Relaxed structures from a DFT study of Sb on Ir's site at the 1/2⟨110⟩ 60° dislocation in Ir (Fm-3m)

They can include metastable forms and reference structures, such as a clean host or a free molecule. Learned potentials proposed many of the starting structures, and made any amorphous part.

The defect in the dipole's cell (Ir629Sb), relaxed in PBEsol with the first 426 atoms held:
630
Lattice="41.2196 0 -0.6772 1.2199 26.5685 0.7014 0 0 8.1259" pbc="T T T"
Ir 24.336 1.26 -0.314
Ir 26.027 3.374 -0.24
Ir 32.51 5.323 -0.163
Ir 27.737 5.492 -0.171
Ir 22.82 5.698 -0.175
Ir 40.429 3.069 -0.131
Ir 37.247 5.254 -0.142
Ir 34.148 7.5 -0.118
Ir 38.822 7.468 -0.115
Ir 29.502 7.641 -0.119
Ir 24.94 7.872 -0.109
Ir 20.484 8.04 -0.073
Ir 35.735 9.694 -0.085
Ir 40.367 9.702 -0.11
Ir 31.114 9.81 -0.072
Ir 26.536 10.019 -0.053
Ir 16.011 7.983 0.024
Ir 21.998 10.23 -0.01
Ir 28.119 12.183 -0.007
Ir 23.564 12.403 0.025
Ir 17.475 10.246 0.074
Ir 19.005 12.484 0.07
Ir 25.146 14.57 0.064
Ir 15.953 14.682 0.139
Ir 20.551 14.695 0.09
Ir 22.118 16.889 0.12
Ir 12.946 10.178 0.213
Ir 14.444 12.432 0.158
Ir 11.351 14.57 0.23
Ir 23.715 19.074 0.159
Ir 11.497 7.925 0.259
Ir 9.859 12.287 0.304
Ir 23.893 25.694 0.313
Ir 8.376 9.992 0.387
Ir 5.27 12.09 0.448
Ir 6.76 14.384 0.36
Ir 2.274 7.549 0.544
Ir 6.922 7.704 0.468
Ir 3.773 9.811 0.503
Ir 2.463 0.949 0.604
Ir 3.997 3.19 0.607
Ir 0.762 5.301 0.563
Ir 5.506 5.436 0.586
Ir 0.671 11.952 0.553
Ir 7.292 1.122 0.678
Ir 8.803 3.365 0.669
Ir 10.305 5.602 0.677
Ir 12.145 1.304 0.775
Ir 17.028 1.386 0.948
Ir 13.699 3.519 0.879
Ir 21.9 1.357 1.022
Ir 18.641 3.585 1.041
Ir 23.597 3.489 1.104
Ir 15.245 5.711 1.092
Ir 34.88 5.274 1.2
Ir 39.614 5.263 1.228
Ir 30.131 5.398 1.186
Ir 25.317 5.599 1.183
Ir 20.22 5.746 1.175
Ir 36.484 7.469 1.239
Ir 41.159 7.496 1.235
Ir 31.819 7.558 1.235
Ir 27.206 7.746 1.238
Ir 18.258 8.008 1.315
Ir 22.705 7.995 1.259
Ir 33.421 9.737 1.276
Ir 38.051 9.682 1.26
Ir 28.818 9.905 1.289
Ir 24.265 10.141 1.319
Ir 19.733 10.259 1.379
Ir 25.842 12.299 1.363
Ir 21.284 12.469 1.398
Ir 22.851 14.649 1.43
Ir 5.482 23.209 1.39
Ir 6.988 25.452 1.382
Ir 13.752 7.978 1.495
Ir 15.216 10.219 1.49
Ir 16.726 12.467 1.462
Ir 13.652 14.636 1.533
Ir 18.251 14.704 1.465
Ir 24.428 16.827 1.468
Ir 15.171 16.891 1.512
Ir 19.802 16.921 1.481
Ir 12.038 19.034 1.535
Ir 16.707 19.131 1.51
Ir 21.382 19.122 1.511
Ir 8.789 21.141 1.481
Ir 13.537 21.285 1.504
Ir 18.272 21.353 1.531
Ir 10.291 23.387 1.456
Ir 15.081 23.522 1.514
Ir 11.82 25.629 1.454
Ir 12.154 12.372 1.579
Ir 9.054 14.484 1.645
Ir 10.546 16.768 1.584
Ir 7.398 18.868 1.626
Ir 23.007 21.306 1.554
Ir 24.653 23.467 1.613
Ir 19.867 23.557 1.579
Ir 16.652 25.742 1.564
Ir 21.483 25.749 1.647
Ir 9.222 7.81 1.74
Ir 10.664 10.097 1.656
Ir 7.565 12.187 1.735
Ir 5.95 16.577 1.71
Ir 6.079 9.893 1.807
Ir 4.466 14.286 1.794
Ir 1.602 3.119 1.934
Ir 3.131 5.362 1.928
Ir 4.603 7.618 1.871
Ir 1.461 9.747 1.895
Ir 2.972 12.011 1.86
Ir 4.875 1.031 1.997
Ir 6.399 3.274 1.99
Ir 7.892 5.521 1.958
Ir 9.719 1.218 2.072
Ir 11.224 3.461 2.081
Ir 14.583 1.353 2.225
Ir 19.468 1.397 2.347
Ir 16.165 3.555 2.34
Ir 12.782 5.647 2.277
Ir 24.336 1.26 2.395
Ir 21.138 3.581 2.435
Ir 26.027 3.374 2.469
Ir 32.51 5.323 2.546
Ir 27.737 5.492 2.538
Ir 17.706 5.741 2.507
Ir 22.82 5.698 2.534
Ir 40.429 3.069 2.577
Ir 37.247 5.254 2.567
Ir 34.148 7.5 2.59
Ir 38.822 7.468 2.594
Ir 29.502 7.641 2.589
Ir 24.94 7.872 2.6
Ir 20.484 8.04 2.636
Ir 35.735 9.694 2.624
Ir 40.367 9.702 2.598
Ir 31.114 9.81 2.636
Ir 16.011 7.983 2.732
Ir 26.536 10.019 2.656
Ir 21.998 10.23 2.698
Ir 28.119 12.183 2.702
Ir 23.564 12.403 2.733
Ir 4.559 25.355 2.693
Ir 17.475 10.246 2.783
Ir 19.005 12.484 2.778
Ir 25.146 14.57 2.772
Ir 15.953 14.682 2.848
Ir 20.551 14.695 2.799
Ir 17.486 16.921 2.847
Ir 22.118 16.889 2.828
Ir 6.395 21.055 2.807
Ir 11.166 21.22 2.848
Ir 7.888 23.301 2.78
Ir 12.688 23.464 2.837
Ir 9.407 25.544 2.772
Ir 12.946 10.178 2.922
Ir 14.444 12.432 2.867
Ir 11.351 14.57 2.938
Ir 12.857 16.839 2.896
Ir 9.711 18.96 2.923
Ir 14.371 19.093 2.871
Ir 19.045 19.142 2.863
Ir 23.715 19.074 2.867
Ir 15.905 21.333 2.87
Ir 20.639 21.343 2.898
Ir 17.475 23.554 2.904
Ir 14.233 25.7 2.857
Ir 11.497 7.925 2.968
Ir 9.859 12.287 3.013
Ir 8.244 16.68 2.993
Ir 22.258 23.529 2.953
Ir 23.893 25.694 3.022
Ir 19.07 25.762 2.969
Ir 8.376 9.992 3.096
Ir 6.76 14.384 3.069
Ir 5.106 18.754 3.079
Ir 6.922 7.704 3.177
Ir 3.773 9.811 3.212
Ir 5.27 12.09 3.156
Ir 2.463 0.949 3.312
Ir 3.997 3.19 3.316
Ir 0.762 5.301 3.272
Ir 5.506 5.436 3.295
Ir 2.274 7.549 3.253
Ir 0.671 11.952 3.262
Ir 7.292 1.122 3.386
Ir 8.803 3.365 3.377
Ir 10.305 5.602 3.386
Ir 12.145 1.304 3.484
Ir 13.699 3.519 3.587
Ir 17.028 1.386 3.657
Ir 21.9 1.357 3.731
Ir 18.641 3.585 3.749
Ir 23.597 3.489 3.813
Ir 15.245 5.711 3.801
Ir 34.88 5.274 3.908
Ir 39.614 5.263 3.937
Ir 30.131 5.398 3.894
Ir 25.317 5.599 3.892
Ir 20.22 5.746 3.883
Ir 36.484 7.469 3.947
Ir 41.159 7.496 3.944
Ir 31.819 7.558 3.943
Ir 27.206 7.746 3.947
Ir 18.258 8.008 4.023
Ir 22.705 7.995 3.968
Ir 33.421 9.737 3.985
Ir 38.051 9.682 3.968
Ir 28.818 9.905 3.998
Ir 24.265 10.141 4.028
Ir 19.733 10.259 4.088
Ir 25.842 12.299 4.071
Ir 21.284 12.469 4.106
Ir 22.851 14.649 4.139
Ir 5.482 23.209 4.098
Ir 6.988 25.452 4.091
Ir 13.752 7.978 4.203
Ir 15.216 10.219 4.199
Ir 16.726 12.467 4.17
Ir 13.652 14.636 4.241
Ir 18.251 14.704 4.174
Ir 24.428 16.827 4.177
Ir 15.171 16.891 4.221
Ir 19.802 16.921 4.19
Ir 12.038 19.034 4.244
Ir 16.707 19.132 4.218
Ir 21.382 19.122 4.219
Ir 8.789 21.141 4.19
Ir 13.537 21.285 4.213
Ir 18.272 21.353 4.239
Ir 10.291 23.387 4.164
Ir 15.081 23.522 4.222
Ir 11.82 25.629 4.163
Ir 12.154 12.372 4.288
Ir 10.546 16.768 4.292
Ir 7.398 18.868 4.335
Ir 23.007 21.306 4.263
Ir 24.653 23.467 4.322
Ir 19.867 23.557 4.287
Ir 16.652 25.742 4.273
Ir 9.222 7.81 4.449
Ir 10.664 10.097 4.365
Ir 7.565 12.187 4.444
Ir 9.054 14.484 4.353
Ir 5.95 16.577 4.419
Ir 21.483 25.749 4.355
Ir 6.079 9.893 4.516
Ir 4.466 14.286 4.503
Ir 1.602 3.119 4.642
Ir 3.131 5.362 4.637
Ir 4.603 7.618 4.579
Ir 1.461 9.747 4.604
Ir 2.972 12.011 4.569
Ir 4.875 1.031 4.705
Ir 6.399 3.274 4.699
Ir 7.892 5.521 4.667
Ir 9.719 1.218 4.78
Ir 11.224 3.461 4.79
Ir 14.583 1.353 4.933
Ir 16.165 3.555 5.048
Ir 12.782 5.647 4.985
Ir 24.336 1.26 5.103
Ir 19.468 1.397 5.056
Ir 21.138 3.581 5.144
Ir 26.027 3.374 5.178
Ir 27.737 5.492 5.246
Ir 17.706 5.741 5.216
Ir 22.82 5.698 5.243
Ir 40.429 3.069 5.286
Ir 32.51 5.323 5.254
Ir 37.247 5.254 5.275
Ir 34.148 7.5 5.299
Ir 38.822 7.468 5.302
Ir 29.502 7.641 5.298
Ir 24.94 7.872 5.308
Ir 20.484 8.04 5.344
Ir 35.735 9.694 5.333
Ir 40.367 9.702 5.307
Ir 31.114 9.81 5.345
Ir 16.011 7.983 5.441
Ir 26.536 10.019 5.365
Ir 21.998 10.23 5.407
Ir 28.119 12.183 5.411
Ir 23.564 12.403 5.442
Ir 4.559 25.355 5.402
Ir 17.475 10.246 5.492
Ir 19.005 12.484 5.487
Ir 25.146 14.57 5.481
Ir 20.551 14.695 5.508
Ir 22.118 16.889 5.537
Ir 6.395 21.055 5.516
Ir 7.888 23.301 5.489
Ir 12.688 23.464 5.546
Ir 9.407 25.544 5.481
Ir 12.946 10.178 5.63
Ir 14.444 12.432 5.576
Ir 11.351 14.57 5.647
Ir 15.953 14.682 5.556
Ir 12.857 16.839 5.605
Ir 17.486 16.921 5.556
Ir 9.711 18.96 5.631
Ir 14.371 19.093 5.58
Ir 19.045 19.142 5.572
Ir 23.715 19.074 5.576
Ir 11.166 21.22 5.557
Ir 15.905 21.333 5.579
Ir 20.639 21.343 5.607
Ir 17.475 23.554 5.613
Ir 14.233 25.7 5.565
Ir 11.497 7.925 5.676
Ir 9.859 12.287 5.722
Ir 8.244 16.68 5.702
Ir 22.258 23.529 5.662
Ir 23.893 25.694 5.73
Ir 19.07 25.762 5.678
Ir 8.376 9.992 5.804
Ir 6.76 14.384 5.778
Ir 5.106 18.754 5.788
Ir 6.922 7.704 5.885
Ir 3.773 9.811 5.921
Ir 5.27 12.09 5.865
Ir 2.463 0.949 6.021
Ir 3.997 3.19 6.024
Ir 0.762 5.301 5.981
Ir 5.506 5.436 6.003
Ir 2.274 7.549 5.961
Ir 0.671 11.952 5.971
Ir 7.292 1.122 6.095
Ir 8.803 3.365 6.086
Ir 10.305 5.602 6.094
Ir 12.145 1.304 6.192
Ir 13.699 3.519 6.296
Ir 17.028 1.386 6.366
Ir 21.9 1.357 6.439
Ir 23.597 3.489 6.521
Ir 18.641 3.585 6.458
Ir 15.245 5.711 6.509
Ir 34.88 5.274 6.617
Ir 39.614 5.263 6.645
Ir 30.131 5.398 6.603
Ir 25.317 5.599 6.6
Ir 20.22 5.746 6.592
Ir 36.484 7.469 6.656
Ir 41.159 7.496 6.652
Ir 31.819 7.558 6.652
Ir 27.206 7.746 6.655
Ir 18.258 8.008 6.732
Ir 22.705 7.995 6.677
Ir 33.421 9.737 6.694
Ir 38.051 9.682 6.677
Ir 28.818 9.905 6.707
Ir 24.265 10.141 6.737
Ir 19.733 10.259 6.796
Ir 25.842 12.299 6.78
Ir 21.284 12.469 6.815
Ir 22.851 14.649 6.848
Ir 5.482 23.209 6.807
Ir 6.988 25.452 6.799
Ir 13.752 7.978 6.912
Ir 15.216 10.219 6.908
Ir 16.726 12.467 6.879
Ir 18.251 14.704 6.882
Ir 24.428 16.827 6.886
Ir 15.171 16.891 6.929
Ir 19.802 16.921 6.899
Ir 16.707 19.132 6.927
Ir 21.382 19.122 6.928
Ir 8.789 21.141 6.899
Ir 13.537 21.285 6.922
Ir 18.272 21.353 6.948
Ir 10.291 23.387 6.873
Ir 15.081 23.522 6.931
Ir 11.82 25.629 6.871
Ir 12.154 12.372 6.997
Ir 13.652 14.636 6.95
Ir 10.546 16.768 7.001
Ir 7.398 18.868 7.043
Ir 12.038 19.034 6.952
Ir 23.007 21.306 6.971
Ir 24.653 23.467 7.03
Ir 19.867 23.557 6.996
Ir 16.652 25.742 6.982
Ir 10.664 10.097 7.074
Ir 9.054 14.484 7.062
Ir 5.95 16.577 7.128
Ir 21.483 25.749 7.064
Ir 9.222 7.81 7.158
Ir 6.079 9.893 7.224
Ir 7.565 12.187 7.153
Ir 4.466 14.286 7.211
Ir 3.131 5.362 7.346
Ir 4.603 7.618 7.288
Ir 1.461 9.747 7.313
Ir 2.972 12.011 7.277
Ir 4.875 1.031 7.414
Ir 1.602 3.119 7.351
Ir 6.399 3.274 7.407
Ir 7.892 5.521 7.376
Ir 9.719 1.218 7.489
Ir 11.224 3.461 7.498
Ir 14.583 1.353 7.642
Ir 12.782 5.647 7.694
Ir 19.468 1.397 7.765
Ir 16.165 3.555 7.757
Ir 21.138 3.581 7.852
Ir 17.706 5.741 7.925
Ir 4.559 25.355 8.11
Ir 6.395 21.055 8.225
Ir 7.888 23.301 8.198
Ir 9.407 25.544 8.19
Ir 12.857 16.839 8.313
Ir 17.486 16.921 8.265
Ir 9.711 18.96 8.34
Ir 14.371 19.093 8.289
Ir 19.045 19.142 8.28
Ir 11.166 21.22 8.266
Ir 15.905 21.333 8.287
Ir 20.639 21.343 8.316
Ir 12.688 23.464 8.254
Ir 17.475 23.554 8.321
Ir 14.233 25.7 8.274
Ir 8.244 16.68 8.411
Ir 22.258 23.529 8.371
Ir 19.07 25.762 8.387
Ir 5.106 18.754 8.497
Ir 34.018 0.867 -0.254
Ir 29.187 1.045 -0.29
Ir 38.852 0.858 -0.183
Ir 35.644 3.054 -0.188
Ir 30.855 3.17 -0.221
Ir 37.292 11.897 -0.065
Ir 38.825 14.127 -0.056
Ir 40.34 16.369 -0.081
Ir 41.81 18.617 -0.07
Ir 32.691 11.981 -0.033
Ir 34.265 14.153 0.001
Ir 29.708 14.353 0.035
Ir 35.825 16.342 0.023
Ir 31.282 16.503 0.077
Ir 26.728 16.741 0.107
Ir 32.867 18.645 0.129
Ir 37.333 18.569 0.075
Ir 28.342 18.903 0.155
Sb 35.293 20.906 0.226
Ir 30.135 21.055 0.212
Ir 25.375 21.24 0.207
Ir 40.276 20.882 0.29
Ir 31.892 23.162 0.288
Ir 27.049 23.382 0.27
Ir 28.726 25.503 0.34
Ir 3.665 16.476 0.442
Ir 36.929 23.04 0.366
Ir 38.511 25.236 0.447
Ir 33.588 25.284 0.37
Ir 2.173 14.209 0.513
Ir 41.801 23.079 0.486
Ir 36.429 0.841 1.13
Ir 31.606 0.945 1.08
Ir 26.763 1.154 1.053
Ir 33.254 3.095 1.147
Ir 28.447 3.268 1.124
Ir 38.034 3.048 1.191
Ir 34.991 11.922 1.307
Ir 39.591 11.912 1.264
Ir 30.4 12.073 1.334
Ir 36.547 14.112 1.33
Ir 41.105 14.157 1.252
Ir 38.081 16.345 1.335
Ir 3.973 20.987 1.339
Ir 2.137 25.285 1.276
Ir 31.984 14.236 1.373
Ir 27.43 14.465 1.405
Ir 33.554 16.394 1.406
Ir 29.014 16.634 1.45
Ir 35.093 18.565 1.448
Ir 39.558 18.607 1.385
Ir 30.626 18.794 1.504
Ir 26.036 19 1.513
Ir 37.908 20.846 1.618
Ir 32.491 20.927 1.578
Ir 27.75 21.153 1.564
Ir 29.456 23.281 1.632
Ir 34.28 23.088 1.7
Ir 31.15 25.393 1.708
Ir 26.305 25.607 1.683
Ir 2.84 18.653 1.846
Ir 39.351 23.054 1.77
Ir 36.031 25.208 1.756
Ir 0.054 0.893 1.909
Ir 1.387 16.406 1.88
Ir 40.925 25.251 1.862
Ir 29.185 1.047 2.418
Ir 1.503 20.937 2.447
Ir 34.023 0.869 2.455
Ir 38.849 0.855 2.527
Ir 35.643 3.055 2.52
Ir 30.856 3.169 2.49
Ir 37.293 11.895 2.644
Ir 40.341 16.371 2.628
Ir 41.811 18.615 2.637
Ir 32.691 11.981 2.675
Ir 38.824 14.126 2.653
Ir 34.264 14.15 2.707
Ir 29.709 14.353 2.744
Ir 35.825 16.339 2.727
Ir 3.053 23.121 2.668
Ir 31.29 16.515 2.786
Ir 26.727 16.739 2.815
Ir 37.312 18.581 2.788
Ir 32.876 18.654 2.841
Ir 28.339 18.901 2.863
Ir 30.116 21.052 2.934
Ir 25.371 21.24 2.917
Ir 35.128 20.874 2.961
Ir 40.298 20.887 3.008
Ir 31.873 23.165 3.003
Ir 27.044 23.383 2.979
Ir 28.726 25.503 3.048
Ir 36.821 22.984 3.059
Ir 33.584 25.292 3.095
Ir 2.173 14.209 3.222
Ir 3.665 16.476 3.151
Ir 41.806 23.086 3.194
Ir 38.464 25.204 3.151
Ir 36.431 0.84 3.837
Ir 31.612 0.934 3.79
Ir 26.762 1.154 3.762
Ir 28.446 3.267 3.832
Ir 38.033 3.048 3.899
Ir 33.251 3.096 3.856
Ir 34.992 11.922 4.015
Ir 39.592 11.91 3.973
Ir 30.4 12.073 4.043
Ir 36.544 14.125 4.039
Ir 41.106 14.155 3.959
Ir 38.086 16.349 4.038
Ir 3.974 20.986 4.05
Ir 2.139 25.285 3.984
Ir 31.984 14.239 4.081
Ir 27.43 14.467 4.113
Ir 33.558 16.395 4.115
Ir 39.557 18.61 4.091
Ir 29.015 16.632 4.158
Ir 35.098 18.553 4.171
Ir 30.622 18.788 4.211
Ir 26.035 18.999 4.221
Ir 32.595 20.94 4.278
Ir 37.828 20.854 4.301
Ir 27.753 21.154 4.274
Ir 29.456 23.284 4.342
Ir 34.336 23.042 4.383
Ir 31.144 25.395 4.417
Ir 26.306 25.607 4.391
Ir 39.346 23.042 4.473
Ir 36.029 25.205 4.468
Ir 0.051 0.891 4.617
Ir 1.388 16.405 4.589
Ir 2.842 18.652 4.554
Ir 40.919 25.247 4.568
Ir 29.186 1.047 5.129
Ir 34.024 0.867 5.165
Ir 38.85 0.856 5.233
Ir 35.643 3.055 5.229
Ir 30.854 3.172 5.195
Ir 1.5 20.94 5.155
Ir 37.292 11.9 5.35
Ir 40.342 16.37 5.335
Ir 41.813 18.613 5.344
Ir 32.692 11.981 5.383
Ir 34.263 14.148 5.418
Ir 38.824 14.129 5.36
Ir 35.828 16.325 5.432
Ir 3.059 23.121 5.375
Ir 29.708 14.353 5.453
Ir 31.288 16.511 5.495
Ir 26.727 16.74 5.524
Ir 37.311 18.585 5.499
Ir 32.869 18.652 5.55
Ir 28.339 18.901 5.572
Ir 35.227 20.843 5.633
Ir 30.12 21.05 5.616
Ir 25.371 21.239 5.622
Ir 40.304 20.882 5.704
Ir 31.883 23.163 5.702
Ir 27.044 23.382 5.688
Ir 36.843 22.993 5.773
Ir 33.583 25.29 5.792
Ir 28.726 25.503 5.757
Ir 2.173 14.209 5.931
Ir 3.665 16.476 5.86
Ir 41.807 23.086 5.903
Ir 38.467 25.208 5.859
Ir 36.429 0.841 6.544
Ir 31.604 0.95 6.5
Ir 26.763 1.154 6.471
Ir 28.447 3.268 6.541
Ir 38.034 3.048 6.608
Ir 33.254 3.095 6.564
Ir 34.991 11.92 6.725
Ir 39.59 11.911 6.681
Ir 36.547 14.111 6.75
Ir 41.105 14.156 6.668
Ir 38.083 16.348 6.746
Ir 2.14 25.286 6.692
Ir 30.399 12.071 6.75
Ir 31.982 14.232 6.79
Ir 27.429 14.464 6.822
Ir 33.551 16.383 6.825
Ir 35.09 18.501 6.847
Ir 39.56 18.608 6.793
Ir 3.976 20.986 6.757
Ir 29.013 16.633 6.865
Ir 30.624 18.796 6.919
Ir 26.036 19 6.93
Ir 37.879 20.844 6.99
Ir 32.486 20.917 6.976
Ir 27.746 21.153 6.983
Ir 29.454 23.28 7.049
Ir 34.3 23.059 7.086
Ir 31.151 25.392 7.123
Ir 26.306 25.607 7.1
Ir 39.359 23.051 7.177
Ir 36.031 25.205 7.177
Ir 0.055 0.893 7.325
Ir 1.387 16.407 7.299
Ir 2.84 18.654 7.263
Ir 40.929 25.25 7.274
Ir 1.498 20.937 7.863
Ir 3.049 23.12 8.083
